Relaxed point defects in Hf5Si3Ge2O20 (I41/amd)

Each is one defect in a periodic cell, named by the atoms that it adds and removes. Nearby atoms may have rearranged, and its site needn't be the most stable one. Unless it was free, the lattice is the bulk crystal's, which may come from another functional.

One interstitial Ni atom (Ge8Hf20NiO80Si12, charge +2, atomic moments summing to 1.9 μB), loosely relaxed in r2SCAN:
121
Lattice="-6.6225 6.6225 0 6.6225 6.6225 0 3.3112 3.3112 -15.2091" pbc="T T T"
Ni -1.797 9.94 -15.197
O 4.535 5.217 -14.881
O 2.114 11.599 -14.85
O 2.074 5.09 -14.832
O 4.537 11.639 -14.849
Si 3.332 8.296 -14.455
Si 3.238 14.784 -14.457
Hf 6.612 11.605 -14.431
Hf 0.117 11.733 -14.367
O 0.056 7.051 -14.117
O 6.654 7.088 -14.077
O -0.127 9.587 -14.098
O 6.64 9.569 -14.105
O -3.171 9.592 -13.685
O 3.33 9.526 -13.403
O 3.304 7.101 -13.347
O 3.225 13.706 -13.279
Hf 3.287 5.042 -12.938
Ge -0.028 8.289 -12.891
Ge 6.633 8.347 -12.866
Hf 3.336 11.576 -12.929
O 1.215 4.976 -12.499
O -1.205 11.642 -12.524
O 1.224 11.61 -12.494
O 5.415 11.629 -12.506
O -1.289 8.265 -11.689
O 1.25 8.33 -11.71
O 5.36 8.292 -11.683
O 7.908 8.343 -11.677
Si 0.001 4.992 -11.392
Hf 3.304 8.269 -11.385
Si -0.008 11.613 -11.393
Hf 3.309 14.839 -11.263
O 3.327 3.686 -11.191
O 3.302 6.212 -11.101
O 3.316 10.315 -11.123
O 3.315 12.81 -11.07
O 0.009 6.21 -10.301
O -0.018 10.388 -10.312
O 6.604 10.392 -10.309
O 0.009 12.829 -10.302
Ge 3.315 4.913 -9.925
Ge 3.305 11.536 -9.877
Hf 0.006 8.302 -9.819
Hf 6.605 8.3 -9.824
O -2.105 8.276 -9.408
O 2.092 8.286 -9.437
O 4.516 8.282 -9.43
O 2.103 14.891 -9.406
O 2.054 4.923 -8.724
O 4.568 4.938 -8.711
O 2.042 11.562 -8.681
O 4.568 11.573 -8.686
Hf 0 4.993 -8.375
Hf -0.007 11.609 -8.354
Si -3.311 8.27 -8.307
Si 3.303 8.276 -8.344
O 6.616 7.079 -7.959
O 6.622 9.52 -7.963
O -0.003 7.084 -7.948
O -0.011 9.52 -7.941
O 3.303 7.055 -7.26
O 3.301 9.492 -7.251
O -3.313 7.053 -7.228
O -3.307 9.493 -7.234
Si -0.008 8.3 -6.855
Si 6.622 8.302 -6.887
Hf 3.312 4.964 -6.843
Hf 3.306 11.582 -6.818
O -1.264 5.006 -6.5
O 1.264 5.005 -6.521
O 1.253 11.638 -6.473
O -1.262 11.651 -6.486
O 1.206 1.674 -5.787
O -1.216 8.289 -5.757
O 1.206 8.295 -5.77
O 5.413 8.303 -5.791
Hf -3.302 8.275 -5.361
Hf 3.293 8.27 -5.388
Ge 0.008 5.039 -5.319
Ge -0.008 11.661 -5.273
O 3.32 3.744 -4.894
O -3.329 6.184 -4.873
O 3.298 6.184 -4.898
O 3.318 10.364 -4.895
O 0.017 3.765 -4.125
O 0.012 6.26 -4.072
O -0.022 10.363 -4.095
O 0.01 12.887 -4.004
Hf -0.004 1.736 -3.934
Si 3.314 4.965 -3.809
Hf -0.005 8.305 -3.813
Si 3.303 11.577 -3.799
O -2.061 8.239 -3.481
O 4.597 8.238 -3.524
O -4.601 8.308 -3.506
O 2.05 8.279 -3.517
O -2.088 4.957 -2.699
O 2.106 4.952 -2.691
O 4.526 4.98 -2.699
O 2.106 11.546 -2.669
Hf 0.028 4.996 -2.267
Ge 3.323 8.227 -2.335
Ge -3.342 8.281 -2.302
Hf -0.026 11.532 -2.255
O -0.083 2.862 -1.918
O 0.017 7.047 -1.793
O -0.006 9.47 -1.849
O 6.766 6.974 -1.502
O -3.443 6.983 -1.096
O 3.338 7.005 -1.095
O -3.255 9.52 -1.078
O 3.341 9.485 -1.119
Hf -3.193 4.839 -0.822
Hf 3.301 4.97 -0.77
Si -0.071 1.785 -0.738
Si 0.021 8.276 -0.74
O -1.239 11.481 -0.363
O 1.226 4.932 -0.347
O -1.196 4.972 -0.346
O 1.223 11.354 -0.312

One interstitial Ni atom (Ge8Hf20NiO80Si12, charge +4), relaxed in r2SCAN:
121
Lattice="-6.6225 6.6225 0 6.6225 6.6225 0 3.3112 3.3112 -15.2091" pbc="T T T"
O 4.609 5.126 -14.906
O 2.131 11.585 -14.855
O 2.109 5.133 -14.815
O 4.559 11.648 -14.849
Si 3.36 8.31 -14.465
Si 3.245 14.755 -14.482
Hf 6.624 11.606 -14.427
Hf 0.174 11.784 -14.319
O 0.067 7.08 -14.144
O 6.66 7.114 -14.073
O -0.277 9.632 -14.103
O 6.708 9.577 -14.112
O -3.048 9.646 -13.875
O 3.358 7.097 -13.374
O 3.354 9.534 -13.413
O 3.249 13.744 -13.273
Hf 3.292 5.095 -12.901
Ge -0.077 8.284 -12.891
Ge 6.645 8.377 -12.853
Hf 3.369 11.566 -12.919
O 1.229 4.993 -12.507
O 1.235 11.611 -12.493
O 5.438 11.641 -12.522
O -1.189 11.678 -12.523
O 1.248 8.368 -11.769
O -1.315 8.267 -11.678
O 5.359 8.303 -11.692
O 7.927 8.342 -11.674
Si 0.015 5.004 -11.391
Hf 3.306 8.279 -11.379
Si -0.002 11.62 -11.378
O 3.336 3.679 -11.25
Hf 3.301 14.806 -11.175
O 3.294 6.207 -11.098
O 3.327 10.314 -11.136
O 3.324 12.784 -11.08
O 0.022 6.228 -10.313
O -0.015 10.386 -10.316
O 6.61 10.398 -10.325
O 0.02 12.838 -10.302
Ge 3.32 4.881 -9.935
Ge 3.306 11.518 -9.869
Hf 0.009 8.311 -9.814
Hf 6.594 8.306 -9.827
O 2.09 8.289 -9.467
O -2.11 8.27 -9.387
O 4.505 8.28 -9.448
O 2.106 14.883 -9.384
O 2.057 4.893 -8.741
O 4.572 4.911 -8.723
O 2.041 11.559 -8.68
O 4.573 11.571 -8.69
Hf 0.005 4.999 -8.384
Si 3.293 8.268 -8.358
Hf -0.004 11.612 -8.351
Si -3.311 8.263 -8.278
O 0 7.089 -7.953
O 6.606 7.081 -7.98
O 6.615 9.525 -7.986
O -0.015 9.522 -7.937
O 3.29 7.048 -7.276
O 3.287 9.481 -7.263
O -3.309 7.045 -7.209
O -3.3 9.486 -7.214
Hf 3.316 4.957 -6.854
Si -0.014 8.3 -6.854
Si 6.618 8.305 -6.92
Hf 3.309 11.571 -6.822
O -1.261 5.011 -6.505
O 1.27 5.001 -6.533
O 1.255 11.65 -6.465
O -1.261 11.679 -6.484
O 1.2 1.675 -5.814
O 1.197 8.293 -5.764
O 5.412 8.308 -5.817
O -1.214 8.277 -5.739
Hf -3.299 8.261 -5.358
Hf 3.282 8.26 -5.409
Ge 0.015 5.051 -5.335
Ge -0.009 11.688 -5.272
O 3.335 3.727 -4.886
O -3.33 6.177 -4.866
O 3.3 6.179 -4.902
O 3.336 10.347 -4.91
O 0.029 3.784 -4.125
O 0.031 6.256 -4.069
O -0.041 10.362 -4.109
Hf 6.61 8.384 -4.024
O 0.021 12.889 -3.958
Si 3.327 4.956 -3.822
Hf -0.001 8.292 -3.831
Si 3.309 11.558 -3.819
O 4.618 8.224 -3.529
O -4.627 8.306 -3.518
O 2.049 8.274 -3.525
O -2.063 8.2 -3.434
O -2.074 4.946 -2.708
O 2.129 4.941 -2.686
O 4.537 4.972 -2.7
O 2.119 11.493 -2.682
Ge 3.33 8.196 -2.359
Hf 0.06 5.005 -2.287
Ge -3.386 8.284 -2.308
Hf -0.02 11.473 -2.306
O -0.061 2.833 -1.928
O 0.038 7.036 -1.791
O 0.044 9.471 -1.832
O 6.886 6.928 -1.339
O -3.593 6.927 -1.114
O 3.379 6.997 -1.096
O -3.24 9.489 -1.059
O 3.351 9.455 -1.131
Hf -3.136 4.785 -0.877
Hf 3.314 4.968 -0.785
Si -0.064 1.817 -0.724
Si 0.047 8.261 -0.741
O 1.251 4.923 -0.356
O -1.204 11.437 -0.393
O -1.179 4.985 -0.348
O 1.294 11.443 -0.303
Ni -5.103 6.628 -0.002

One interstitial Ni atom (Ge8Hf20NiO80Si12), loosely relaxed in r2SCAN:
121
Lattice="-6.6225 6.6225 0 6.6225 6.6225 0 3.3112 3.3112 -15.2091" pbc="T T T"
O 2.047 5 -14.867
O 4.466 5.02 -14.878
O 2.056 11.598 -14.851
O 4.496 11.619 -14.848
Si 3.291 8.215 -14.489
Hf -0.117 11.69 -14.49
Si 3.296 14.928 -14.476
Hf 6.598 11.643 -14.442
O -0.335 9.599 -14.173
O -0.054 7.056 -14.103
O 6.573 7.086 -14.118
O 6.615 9.585 -14.093
Ni 1.486 9.792 -13.787
O 3.308 7.057 -13.358
O -3.326 9.524 -13.403
O 3.329 9.498 -13.419
O 3.325 13.722 -13.379
Hf 3.292 4.978 -12.962
Ge 0.166 8.315 -12.874
Ge 6.63 8.324 -12.887
Hf 3.337 11.677 -12.944
O 1.209 5.006 -12.481
O -1.228 11.629 -12.516
O 5.403 11.594 -12.496
O 1.214 11.737 -12.491
O -1.193 8.307 -11.718
O 5.363 8.304 -11.684
O 7.907 8.268 -11.697
O 1.279 7.971 -11.511
Si -0.01 4.972 -11.386
Hf -3.248 8.294 -11.428
Si -0.015 11.623 -11.409
Hf 3.316 8.25 -11.315
O 3.303 3.705 -11.125
O 3.374 6.21 -11.089
O 3.258 10.336 -11.141
O 3.359 12.865 -11.1
O 0.025 10.38 -10.336
O 6.634 10.358 -10.312
O -0.036 12.815 -10.284
O -0.083 6.143 -10.245
Ge 3.31 4.943 -9.897
Ge 3.298 11.582 -9.911
Hf 0.001 8.259 -9.827
Hf 6.642 8.279 -9.83
O -2.099 8.297 -9.444
O 2.109 8.321 -9.367
O 4.529 8.286 -9.416
O 2.095 14.904 -9.428
O 4.564 4.939 -8.69
O 2.042 4.974 -8.703
O 4.551 11.542 -8.699
O 2.042 11.606 -8.704
Hf -0.017 4.967 -8.367
Si -3.31 8.284 -8.353
Hf -0.007 11.592 -8.371
Si 3.33 8.292 -8.31
O -0.01 7.065 -7.94
O 6.614 7.06 -7.942
O -0.008 9.508 -7.949
O 6.616 9.5 -7.947
O -3.3 7.063 -7.267
O -3.315 9.501 -7.259
O 3.327 7.062 -7.24
O 3.333 9.505 -7.222
Si -0.004 8.291 -6.86
Si 6.616 8.282 -6.859
Hf 3.306 4.972 -6.826
Hf 3.302 11.598 -6.832
O -1.269 4.984 -6.502
O 1.253 4.979 -6.5
O -1.267 11.598 -6.495
O 1.251 11.594 -6.501
O 1.212 1.66 -5.784
O -1.219 8.291 -5.778
O 1.211 8.291 -5.779
O 5.406 8.284 -5.768
Hf -3.319 8.289 -5.383
Hf 3.304 8.29 -5.36
Ge -0.009 4.985 -5.299
Ge -0.007 11.599 -5.293
O 3.296 3.764 -4.902
O -3.33 6.199 -4.908
O 3.3 6.196 -4.895
O 3.291 10.389 -4.895
O -0.012 3.717 -4.103
O -0.018 6.244 -4.092
O -0.011 10.338 -4.087
O -0.012 12.86 -4.087
Si -3.33 4.987 -3.803
Si 3.294 4.979 -3.8
Hf -0.017 8.289 -3.808
Hf 6.608 8.288 -3.807
O -4.588 8.29 -3.528
O -2.063 8.308 -3.53
O 2.03 8.289 -3.514
O 4.553 8.295 -3.511
O -2.115 4.99 -2.714
O 2.077 4.986 -2.705
O 4.507 4.981 -2.698
O 2.074 11.609 -2.704
Hf -0.019 4.962 -2.256
Ge -3.324 8.306 -2.328
Ge 3.289 8.299 -2.308
Hf -0.03 11.595 -2.24
O -0.014 2.859 -1.864
O -0.025 7.059 -1.806
O 6.576 7.06 -1.817
O -0.041 9.495 -1.823
O -3.305 7.048 -1.129
O 3.278 7.046 -1.097
O -3.357 9.571 -1.121
O 3.261 9.56 -1.107
Si -0.058 1.669 -0.758
Hf -3.369 4.983 -0.768
Hf 3.288 5.007 -0.762
Si -0.021 8.284 -0.741
O -1.207 4.842 -0.424
O 1.206 4.963 -0.353
O 1.168 11.582 -0.389
O -1.251 11.595 -0.335

One interstitial Ni atom (Ge8Hf20NiO80Si12, charge -2), loosely relaxed in r2SCAN:
121
Lattice="-6.6225 6.6225 0 6.6225 6.6225 0 3.3112 3.3112 -15.2091" pbc="T T T"
O 2.077 4.974 -14.916
O 4.551 4.979 -14.872
O 2.089 11.559 -14.865
O 4.532 11.58 -14.869
Si 3.284 8.252 -14.474
Hf 6.612 11.507 -14.453
Si 3.307 14.865 -14.463
Hf 0.004 11.576 -14.42
O 6.302 9.435 -14.249
O 0.065 6.986 -14.104
O 6.667 7.004 -14.071
O -0.042 9.503 -14.125
O 3.195 7.05 -13.385
O -3.259 9.444 -13.379
O 3.336 9.487 -13.414
O 3.305 13.637 -13.412
Hf 3.1 4.889 -12.894
Ge -0.052 8.251 -12.904
Ge 6.635 8.349 -12.927
Hf 3.419 11.598 -12.939
O 7.698 10.863 -12.794
O -1.121 11.531 -12.508
O 1.301 11.533 -12.494
O 5.543 11.742 -12.498
O 7.875 8.244 -11.706
O -1.295 8.266 -11.684
O 5.358 8.263 -11.702
O 1.173 8.446 -11.679
Si 0.301 5.047 -11.438
O 1.817 5.876 -11.442
Ni 4.659 6.389 -11.358
Hf -3.324 8.34 -11.372
Hf 3.189 8.272 -11.415
Si 0.107 11.53 -11.385
O 3.245 3.695 -11.052
O 3.417 10.333 -11.137
O 3.328 12.865 -11.103
O 0.026 10.359 -10.256
O 6.754 10.421 -10.3
O 0.095 12.792 -10.302
O -0.207 6.189 -10.213
Ge 3.368 5.272 -10.075
Ge 3.368 11.591 -9.91
Hf -0.033 8.235 -9.815
Hf 6.647 8.354 -9.834
O 2.13 8.242 -9.446
O -2.096 8.299 -9.401
O 4.595 8.466 -9.352
O 2.094 14.872 -9.418
O 2.125 5.088 -8.754
O 4.57 4.855 -8.673
O 4.581 11.538 -8.658
O 2.079 11.571 -8.716
Hf 0.064 4.992 -8.433
Hf -0.029 11.579 -8.373
Si -3.318 8.282 -8.34
Si 3.343 8.311 -8.349
O 6.611 7.068 -7.954
O 0.011 7.061 -7.913
O 0.027 9.493 -7.924
O 6.699 9.517 -7.935
O -3.299 7.058 -7.253
O 3.366 7.086 -7.263
O -3.346 9.478 -7.234
O 3.256 9.498 -7.226
Hf 3.341 4.965 -6.95
Si 6.636 8.284 -6.868
Hf 3.329 11.583 -6.851
Si 0.01 8.281 -6.842
O -1.25 4.964 -6.483
O 1.296 4.977 -6.524
O -1.249 11.589 -6.476
O 1.273 11.606 -6.5
O 1.217 1.628 -5.766
O -1.209 8.288 -5.763
O 1.218 8.265 -5.754
O 5.417 8.306 -5.787
Hf -3.308 8.283 -5.374
Hf 3.32 8.268 -5.381
Ge 0.037 4.966 -5.32
Ge 0.02 11.586 -5.291
O 3.318 3.733 -4.896
O -3.309 6.185 -4.893
O 3.322 6.19 -4.897
O 3.308 10.366 -4.894
O 0.028 3.703 -4.107
O 0.02 6.22 -4.096
O 0.022 10.322 -4.083
O 0.003 12.846 -4.081
Hf 0.012 1.654 -3.802
Si 3.322 4.96 -3.822
Hf 0.012 8.268 -3.792
Si 3.31 11.585 -3.805
O -4.562 8.273 -3.51
O -2.039 8.262 -3.507
O 2.059 8.275 -3.511
O 4.586 8.281 -3.528
O 2.104 4.949 -2.713
O 4.536 4.947 -2.714
O -2.092 4.953 -2.714
O 2.094 11.588 -2.705
Ge -3.302 8.254 -2.303
Ge 3.329 8.273 -2.317
Hf -0.005 4.945 -2.249
Hf -0.005 11.587 -2.228
O -0.004 2.846 -1.858
O 0.017 7.049 -1.826
O 6.644 7.05 -1.82
O -0.013 9.479 -1.819
O -3.307 6.991 -1.111
O 3.332 6.988 -1.147
O -3.294 9.512 -1.098
O 3.302 9.535 -1.124
Hf -3.312 4.946 -0.756
Hf 3.271 4.928 -0.779
Si 0.025 1.654 -0.736
Si -0.009 8.26 -0.734
O 1.166 4.858 -0.395
O -1.236 4.98 -0.373
O 1.207 11.545 -0.358
O -1.237 11.604 -0.335

One interstitial Ni atom (Ge8Hf20NiO80Si12, charge -1, atomic moments summing to 0.9 μB), loosely relaxed in r2SCAN:
121
Lattice="-6.6225 6.6225 0 6.6225 6.6225 0 3.3112 3.3112 -15.2091" pbc="T T T"
O 4.522 4.997 -14.871
O 2.076 5.061 -14.908
O 4.539 11.631 -14.865
O 2.114 11.705 -14.89
Si 3.34 8.307 -14.51
Hf 0.023 11.552 -14.49
Si 3.346 14.923 -14.456
O 0.637 9.552 -14.391
Hf 6.603 11.697 -14.43
O 6.686 7.034 -14.128
O 0.009 7.119 -14.094
O 6.644 9.576 -14.09
O -3.425 9.584 -13.458
O 3.3 7.117 -13.398
O 3.33 9.536 -13.449
O 3.318 13.729 -13.345
Hf 3.216 5.065 -13.033
Ge -0.054 8.567 -12.979
Hf 3.289 11.606 -12.991
Ge 6.62 8.283 -12.906
O 1.175 4.995 -12.521
O 1.196 11.565 -12.533
O 5.37 11.611 -12.486
O -1.252 11.802 -12.507
Ni -1.657 9.851 -12.389
O 1.221 8.245 -11.721
O 5.333 8.244 -11.716
O 7.858 8.249 -11.667
O -1.302 7.932 -11.504
Hf 3.238 8.261 -11.448
Si -0.006 11.529 -11.414
Si 6.596 11.581 -11.404
Hf 3.291 14.782 -11.28
O 3.311 3.676 -11.126
O 3.245 6.214 -11.122
O 3.301 10.286 -11.138
O 3.197 12.768 -11.093
O 6.598 10.335 -10.333
O 0.001 12.76 -10.301
O 0.055 6.109 -10.242
O 0.048 10.365 -10.235
Ge 3.297 4.953 -9.92
Hf -0.018 8.214 -9.863
Hf 6.582 8.236 -9.861
Ge 3.29 11.505 -9.899
O 2.082 8.255 -9.433
O 4.512 8.253 -9.434
O 2.062 14.869 -9.389
O -2.129 8.29 -9.345
O 2.055 4.91 -8.698
O 4.558 4.954 -8.713
O 2.056 11.55 -8.673
O 4.564 11.569 -8.711
Hf -0.001 4.939 -8.38
Si 3.297 8.258 -8.356
Hf -0.002 11.561 -8.376
Si -3.353 8.269 -8.298
O 6.599 7.037 -7.955
O 6.601 9.48 -7.96
O -0.005 7.032 -7.938
O -0.013 9.484 -7.93
O 3.296 7.043 -7.262
O 3.307 9.478 -7.263
O -3.338 7.042 -7.229
O -3.349 9.489 -7.218
Si -0.009 8.261 -6.862
Si 6.606 8.261 -6.875
Hf 3.309 4.959 -6.833
Hf 3.304 11.574 -6.83
O -1.265 4.961 -6.507
O 1.26 4.963 -6.503
O -1.267 11.584 -6.504
O 1.257 11.588 -6.491
O 1.201 1.641 -5.797
O -1.222 8.257 -5.774
O 1.21 8.267 -5.779
O 5.395 8.268 -5.786
Hf -3.316 8.273 -5.367
Hf 3.303 8.274 -5.377
Ge -0.004 4.981 -5.306
Ge -0.008 11.591 -5.296
O 3.334 3.757 -4.897
O -3.307 6.18 -4.904
O 3.327 6.186 -4.905
O 3.315 10.37 -4.912
O 0.004 3.71 -4.115
O 0.016 6.236 -4.095
O -0.006 10.326 -4.102
O 0.004 12.856 -4.095
Si -3.306 4.964 -3.807
Si 3.341 4.974 -3.8
Hf 0.002 8.285 -3.798
Hf 6.617 8.282 -3.819
O -4.575 8.315 -3.566
O -2.05 8.28 -3.514
O 2.056 8.273 -3.522
O 4.569 8.295 -3.521
O -2.076 4.976 -2.728
O 2.124 4.974 -2.711
O 4.557 4.982 -2.705
O 2.095 11.58 -2.729
Hf 0.047 4.957 -2.257
Ge -3.338 8.319 -2.335
Ge 3.312 8.289 -2.305
Hf 0.035 11.601 -2.226
O 0.068 2.854 -1.885
O 0.045 9.504 -1.857
O 0.004 7.072 -1.815
O 6.606 7.067 -1.829
O -3.459 7.042 -1.176
O 3.326 7.039 -1.095
O -3.294 9.557 -1.113
O 3.297 9.557 -1.111
Si 0.007 1.674 -0.765
Hf -3.218 4.993 -0.762
Si 0.019 8.311 -0.755
Hf 3.361 4.991 -0.74
O -1.1 4.831 -0.469
O 1.282 4.986 -0.352
O -1.171 11.575 -0.363
O 1.261 11.631 -0.333

One interstitial Ni atom (Ge8Hf20NiO80Si12, charge +3, atomic moments summing to 1 μB), loosely relaxed in r2SCAN:
121
Lattice="-6.6225 6.6225 0 6.6225 6.6225 0 3.3112 3.3112 -15.2091" pbc="T T T"
Ni -1.855 9.941 -15.201
O 4.567 5.119 -14.914
O 2.126 11.588 -14.852
O 2.086 5.123 -14.821
O 4.545 11.642 -14.843
Si 3.349 8.299 -14.456
Hf 6.612 11.606 -14.424
Hf 0.151 11.734 -14.357
Si 3.213 14.778 -14.448
O 0.059 7.063 -14.125
O 6.644 7.086 -14.077
O -0.196 9.597 -14.101
O 6.67 9.566 -14.108
O -3.152 9.626 -13.762
O 3.343 7.085 -13.369
O 3.34 9.52 -13.399
O 3.235 13.715 -13.276
Hf 3.279 5.059 -12.908
Ge -0.05 8.29 -12.887
Ge 6.635 8.348 -12.862
Hf 3.347 11.565 -12.917
O 1.216 4.981 -12.499
O 1.226 11.603 -12.497
O 5.421 11.63 -12.511
O -1.204 11.65 -12.531
O -1.304 8.262 -11.681
O 1.249 8.337 -11.73
O 5.359 8.294 -11.685
O 7.918 8.338 -11.679
Si 0.002 4.994 -11.388
Hf 3.304 8.27 -11.373
Si -0.011 11.612 -11.392
O 3.326 3.679 -11.21
Hf -3.317 8.196 -11.207
O 3.293 6.207 -11.098
O 3.318 10.309 -11.124
O 3.314 12.793 -11.071
O 0.009 6.214 -10.303
O -0.022 10.384 -10.316
O 6.604 10.391 -10.314
O 0.009 12.83 -10.307
Ge 3.313 4.898 -9.925
Ge 3.302 11.523 -9.869
Hf 0.007 8.304 -9.814
Hf 6.598 8.3 -9.825
O -2.108 8.271 -9.393
O 2.091 8.288 -9.446
O 4.51 8.281 -9.435
O 2.102 14.885 -9.392
O 2.051 4.911 -8.729
O 4.567 4.927 -8.715
O 2.037 11.561 -8.678
O 4.567 11.572 -8.684
Hf -0.002 4.995 -8.376
Hf -0.009 11.609 -8.354
Si -3.314 8.267 -8.289
Si 3.297 8.274 -8.345
O 6.609 7.079 -7.969
O 6.617 9.522 -7.973
O -0.003 7.086 -7.947
O -0.013 9.522 -7.94
O 3.295 7.053 -7.263
O 3.294 9.49 -7.252
O -3.314 7.05 -7.215
O -3.307 9.492 -7.223
Si -0.012 8.302 -6.855
Si 6.617 8.303 -6.902
Hf 3.31 4.964 -6.847
Hf 3.303 11.579 -6.815
O -1.267 5.009 -6.499
O 1.263 5.006 -6.524
O 1.25 11.646 -6.469
O -1.266 11.663 -6.485
O 1.202 1.677 -5.8
O 1.2 8.297 -5.765
O 5.41 8.308 -5.803
O -1.217 8.287 -5.749
Hf -3.301 8.272 -5.357
Hf 3.286 8.27 -5.395
Ge 0.007 5.05 -5.325
Ge -0.013 11.676 -5.273
O 3.32 3.741 -4.889
O -3.333 6.185 -4.863
O 3.296 6.187 -4.897
O 3.319 10.361 -4.892
O 0.021 3.78 -4.124
O 0.017 6.264 -4.071
O -0.032 10.367 -4.1
Hf -0.008 1.754 -3.987
O 0.007 12.894 -3.987
Si 3.314 4.965 -3.813
Hf -0.004 8.305 -3.825
Si 3.3 11.574 -3.797
O -2.061 8.235 -3.461
O 4.606 8.24 -3.521
O -4.615 8.307 -3.508
O 2.049 8.28 -3.518
O -2.083 4.959 -2.696
O 2.112 4.955 -2.687
O 4.527 4.979 -2.699
O 2.106 11.536 -2.661
Hf 0.038 5.008 -2.278
Ge 3.324 8.227 -2.34
Ge -3.36 8.28 -2.303
Hf -0.034 11.514 -2.289
O -0.074 2.857 -1.92
O 0.025 7.052 -1.796
O 0.032 9.487 -1.828
O 6.783 6.945 -1.433
O -3.507 6.972 -1.092
O 3.361 7.01 -1.092
O -3.251 9.51 -1.07
O 3.332 9.486 -1.119
Hf -3.159 4.836 -0.834
Hf 3.302 4.969 -0.776
Si -0.097 1.793 -0.748
Si 0.036 8.274 -0.74
O 1.235 4.931 -0.354
O -1.226 11.449 -0.376
O -1.185 4.985 -0.342
O 1.255 11.453 -0.28
